Relaxed structures: Cs2PdSe2

In Cs2PdSe2, every Cs atom was replaced by K or Rb. Each began in the structure of Cs2PdSe2, and the atoms and the lattice relaxed within its symmetry.

Cs2PdSe2 (Immm), relaxed in LDA (VASP):
{"group": "Immm", "cell": {"a": 3.801, "b": 7.57, "c": 10.401}, "sites": [["Cs", "4i", 0, 0, 0.3075], ["Pd", "2b", 0, 0.5, 0.5], ["Se", "4g", 0, 0.2079, 0]]}

K2PdSe2 (Immm), relaxed in LDA (VASP):
{"group": "Immm", "cell": {"a": 3.716, "b": 7.155, "c": 9.455}, "sites": [["K", "4i", 0, 0, 0.3027], ["Pd", "2b", 0, 0.5, 0.5], ["Se", "4g", 0, 0.2245, 0]]}

Rb2PdSe2 (Immm), relaxed in LDA (VASP):
{"group": "Immm", "cell": {"a": 3.752, "b": 7.373, "c": 9.877}, "sites": [["Pd", "2b", 0, 0.5, 0.5], ["Rb", "4i", 0, 0, 0.3055], ["Se", "4g", 0, 0.216, 0]]}

Rb2PdSe2 (Immm), held on the lattice of Cs2PdSe2, relaxed in r2SCAN (our DFT code):
{"group": "Immm", "cell": {"a": 3.861, "b": 7.894, "c": 10.724}, "sites": [["Pd", "2b", 0, 0.5, 0.5], ["Rb", "4i", 0, 0, 0.3044], ["Se", "4g", 0, 0.2067, 0]]}

Rb2PdSe2 (Immm), held on the lattice of Cs2PdSe2, relaxed in PBEsol (our DFT code):
{"group": "Immm", "cell": {"a": 3.84, "b": 7.679, "c": 10.557}, "sites": [["Pd", "2b", 0, 0.5, 0.5], ["Rb", "4i", 0, 0, 0.3043], ["Se", "4g", 0, 0.2079, 0]]}

Rb2PdSe2 (Immm), held on the lattice of Cs2PdSe2, relaxed in LDA (VASP):
{"group": "Immm", "cell": {"a": 3.801, "b": 7.57, "c": 10.401}, "sites": [["Pd", "2b", 0, 0.5, 0.5], ["Rb", "4i", 0, 0, 0.3046], ["Se", "4g", 0, 0.2102, 0]]}
